Relaxed surfaces of KGaTe2 (I4/mcm)

Miller indices refer to the conventional cell with roughly a = 8.6 Å, c = 6.8 Å. A slab's termination, or an adsorbate's site, needn't be the most stable one. Unless it was free, the lattice is the bulk crystal's, which may come from another functional.

A (211) slab (8 Ga, 8 K and 16 Te atoms), relaxed in r2SCAN+rVV10:
32
Lattice="6.9508 0 0 1.7389 10.8515 0 0 0 27.2467" pbc="T T F"
K 2.852 9.304 7.725
Te 6.007 4.641 8.042
Te 2.553 1.729 8.358
Ga 1.501 3.967 8.426
Te 6.184 9.055 8.588
Te 2.579 6.19 9.212
K 6.091 1.226 9.431
Ga 6.921 6.677 9.453
K 4.3 3.693 11.093
Ga 5.271 9.211 11.094
Te 2.659 9.595 11.353
Te 6.069 6.833 11.949
Te 0.838 3.208 11.987
Te 4.366 0.434 12.503
Ga 1.753 0.838 12.752
K 2.602 6.253 12.811
K 7.827 8.771 14.435
Ga 6.937 3.335 14.495
Te 4.324 3.738 14.744
Te 0.901 0.964 15.26
Te 4.359 8.191 15.297
Te 7.769 5.429 15.894
K 4.389 0.479 16.154
Ga 5.158 5.813 16.153
K 2.599 2.947 17.816
Ga 3.508 8.347 17.794
Te 7.85 8.834 18.035
Te 4.244 5.969 18.659
Ga 0.238 0.206 18.821
Te 6.136 2.444 18.889
Te 4.422 10.383 19.205
K 7.576 5.72 19.522

A (110) slab (6 Ga, 6 K and 12 Te atoms), relaxed in r2SCAN+rVV10:
24
Lattice="6.95 0 0 3.475 6.0198 0 0 0 33.6194" pbc="T T F"
K 1.738 0 8.096
Te 6.95 3.01 8.769
Te 3.483 1.02 10.799
Ga 5.216 3.004 10.791
Ga 8.684 3.015 10.791
Te 3.467 4.999 10.799
Te 6.95 3.01 12.79
K 1.738 0 13.793
K 5.213 0 13.804
Te 3.475 3.01 14.807
Te 6.951 1.007 16.81
Ga 1.738 3.011 16.81
Ga 5.212 3.009 16.81
Te 6.949 5.013 16.81
Te 3.475 3.01 18.812
K 1.738 0 19.827
K 5.213 0 19.816
Te 6.95 3.01 20.829
Te 3.483 1.02 22.82
Ga 5.216 3.004 22.829
Ga 8.684 3.015 22.829
Te 3.467 4.999 22.82
Te 6.95 3.01 24.851
K 1.738 0 25.523

A (411) slab (12 Ga, 12 K and 24 Te atoms), relaxed in r2SCAN+rVV10:
48
Lattice="10.9899 0 0 3.2954 11.5784 0 0 0 27.4326" pbc="T T F"
Te 5.529 1.914 7.797
Te 1.122 1.254 8.043
K 11.321 4.974 8.246
Ga 5.79 4.23 8.875
Te 7.809 5.632 9.149
Ga 3.287 2.095 9.247
K 8.923 2.29 9.368
Te 4.329 8.656 9.631
Te 3.413 4.709 9.768
Te 10.979 7.89 10.081
Ga 4.371 11.23 10.154
K 9.903 11.303 10.417
K 7.627 8.675 11.158
Ga 13.23 8.761 11.197
Te 3.281 0.534 11.379
Te 11.034 3.721 11.74
Te 13.192 11.372 11.699
Te 6.593 2.812 12.107
K 5.513 6.256 12.2
Ga 10.984 6.329 12.224
Ga 8.811 3.786 13.193
K 3.308 3.75 13.258
Te 2.203 7.226 13.369
Te 8.785 6.393 13.687
Te 9.895 10.192 13.745
Te 5.488 9.359 14.064
Ga 6.574 1.221 14.239
K 1.088 1.257 14.175
Ga 7.697 10.256 15.208
K 13.167 10.329 15.232
Te 8.793 2.195 15.325
Te 4.351 1.286 15.692
Te 5.488 5.213 15.734
Te 12.104 4.472 16.053
Ga 5.45 7.824 16.235
K 11.053 7.91 16.274
K 8.777 5.282 17.016
Ga 3.32 5.355 17.279
Te 7.702 8.695 17.352
Te 0.982 0.297 17.664
Te 3.362 7.929 17.802
K 6.462 2.717 18.064
Ga 1.109 2.911 18.186
Te 10.871 10.953 18.284
Ga 9.595 0.777 18.557
K 4.064 0.033 19.186
Te 3.273 3.753 19.389
Te 9.856 3.093 19.636

A (100) slab (6 Ga, 6 K and 12 Te atoms), relaxed in r2SCAN+rVV10:
24
Lattice="6.95 0 0 0 8.5133 0 0 0 26.9066" pbc="T T F"
Te 0 1.411 7.726
Te 3.475 7.102 7.726
Ga 1.738 0 9.117
Ga 5.213 0 9.117
K 1.738 4.257 9.282
K 5.213 4.257 9.282
Te 3.475 1.423 10.558
Te 0 7.091 10.558
Te 0 2.827 12.05
Te 3.475 5.686 12.05
K 1.738 0 13.453
K 5.213 0 13.453
Ga 1.738 4.257 13.453
Ga 5.213 4.257 13.453
Te 3.475 2.827 14.857
Te 0 5.686 14.857
Te 0 1.423 16.348
Te 3.475 7.091 16.348
K 1.738 4.257 17.625
K 5.213 4.257 17.625
Ga 1.738 0 17.789
Ga 5.213 0 17.789
Te 3.475 1.411 19.181
Te 0 7.102 19.181

A (101) slab (6 Ga, 6 K and 12 Te atoms), relaxed in r2SCAN+rVV10:
24
Lattice="6.9508 0 0 1.7373 6.7302 0 0 0 29.9195" pbc="T T F"
Te 6.151 6.391 7.55
K 1.065 0.744 7.847
Te 2.62 3.838 8.711
Ga 5.118 4.488 8.703
Te 6.106 2.906 10.5
K 7.812 6.116 10.808
Ga 3.472 2.656 10.93
Te 2.574 0.221 11.365
Te 2.617 3.809 13.153
Ga 1.738 1.346 13.621
K 6.104 4.727 13.614
Te 6.084 1.125 14.059
Te 2.606 0.222 15.861
Ga 0.001 0.001 16.299
K 4.323 3.35 16.305
Te 7.81 4.268 16.766
Te 6.116 1.126 18.555
Ga 6.955 5.422 18.989
K 2.615 1.961 19.112
Te 4.321 5.172 19.419
Ga 5.309 3.59 21.217
Te 7.807 4.239 21.209
K 0.674 0.603 22.073
Te 4.276 1.686 22.37

A (312) slab (10 Ga, 10 K and 20 Te atoms), relaxed in r2SCAN+rVV10:
40
Lattice="6.9508 0 0 0.0016 17.0256 0 0 0 26.201" pbc="T T F"
K 1.18 15.588 7.722
Te 0.779 12.181 8.271
Te 4.504 15.289 8.545
Te 2.565 1.746 8.949
Te 6.004 4.647 9.166
Ga 5.681 13.105 9.254
Ga 1.505 3.937 9.432
K 2.686 9.352 9.58
K 6.115 1.07 9.906
Te 2.558 5.99 10.612
Te 6.061 8.863 10.608
Ga 6.889 6.383 10.947
Ga 3.494 14.937 11.02
Te 0.9 15.257 11.334
Te 4.347 12.423 11.356
K 0.901 11.661 11.937
K 4.3 3.146 11.99
Te 0.868 2.496 12.761
Te 4.351 16.671 12.805
Ga 1.73 0.019 13.12
Ga 5.222 8.493 13.081
Te 6.085 6.016 13.44
Te 2.603 8.867 13.396
K 2.652 5.366 14.211
K 6.053 13.876 14.264
Te 2.607 13.114 14.845
Te 6.054 10.281 14.867
Ga 3.46 10.601 15.181
Ga 0.063 2.129 15.254
Te 4.394 2.522 15.589
Te 0.893 16.674 15.593
K 0.838 7.442 16.295
K 4.268 16.186 16.621
Ga 5.447 4.575 16.769
Ga 1.273 12.433 16.947
Te 0.948 3.865 17.035
Te 4.388 6.766 17.252
Te 2.45 10.248 17.656
Te 6.175 13.356 17.93
K 5.774 9.949 18.479

A (112) slab (8 Ga, 8 K and 16 Te atoms), relaxed in r2SCAN+rVV10:
32
Lattice="6.9508 0 0 0 12.0396 0 0 0 27.5982" pbc="T T F"
K 2.682 0.025 7.494
Te 6.071 1.178 7.612
Te 0.735 9.077 8.466
Ga 5.077 2.364 9.509
Te 2.576 2.91 9.837
Ga 5.604 9.097 9.761
K 1.041 6.088 10.277
K 0.831 11.958 10.668
Te 4.398 7.054 10.78
Te 4.289 11.062 10.821
Te 6.089 2.986 11.814
Ga 3.463 2.991 12.338
Ga 3.454 9.018 12.31
Te 0.865 9.014 12.798
K 6.105 6.028 13.718
Te 2.621 0.985 13.847
Te 2.592 5.035 13.752
K 6.059 12.031 13.881
Te 4.348 9.045 14.8
Ga 1.751 3.028 15.26
Ga 1.759 9.041 15.288
Te 6.076 3.034 15.784
Te 0.925 6.997 16.778
Te 0.815 11.005 16.818
K 4.382 6.102 16.93
K 4.173 11.972 17.321
Te 2.638 3.11 17.761
Ga 6.561 8.962 17.837
Ga 0.136 3.656 18.089
Te 4.479 8.983 19.132
Te 6.093 4.842 19.987
K 2.532 5.995 20.104

A (501) slab (14 Ga, 14 K and 28 Te atoms), relaxed in r2SCAN+rVV10:
56
Lattice="8.5133 0 0 4.2566 17.8888 0 0 0 28.2345" pbc="T T F"
Te 5.686 0.352 7.791
Te 2.822 3.745 8.532
K 4.12 15.583 8.721
Ga 8.993 16.371 9.277
Te 5.676 7.089 9.363
Ga 4.201 1.752 9.512
Te 9.709 14.036 9.524
K 8.507 1.566 9.631
Te 2.843 10.463 10.173
Ga 4.252 5.092 10.314
K 8.502 5.02 10.485
Te 7.055 17.581 10.512
Ga 4.263 8.457 11.128
Te 5.691 13.796 11.139
Te 5.662 3.047 11.302
K 8.507 8.443 11.294
Te 11.363 17.18 11.925
Ga 4.185 11.794 11.998
Te 2.828 6.429 12.114
K 8.543 11.852 12.082
Te 1.426 2.688 12.754
Te 5.673 9.801 12.941
Ga 4.267 15.142 12.886
K 8.536 15.16 12.895
Te 7.09 6.081 13.576
K 4.266 0.662 13.724
Ga 8.511 0.666 13.708
Te 11.337 13.144 13.851
Te 9.947 9.47 14.384
K 4.247 4.062 14.51
Ga 8.516 4.059 14.526
Te 5.68 16.533 14.658
K 4.234 7.453 15.34
Ga 8.503 7.472 15.348
Te 7.097 12.813 15.294
Te 7.087 2.036 15.48
Te 9.942 16.184 16.12
K 4.227 10.761 16.152
Ga 8.585 10.82 16.237
Te 1.407 5.433 16.309
Te 2.851 1.678 16.932
K 4.263 14.171 16.941
Te 7.079 8.817 17.096
Ga 8.507 14.156 17.107
Te 5.715 5.033 17.722
K 4.268 17.594 17.749
Ga 8.518 17.522 17.92
Te 9.927 12.15 18.061
K 8.52 3.159 18.604
Ga 4.312 2.972 18.722
Te 3.061 8.578 18.711
Te 7.094 15.525 18.871
Ga 3.777 6.242 18.957
K 8.65 7.031 19.513
Te 5.691 0.979 19.702
Te 2.828 4.373 20.444
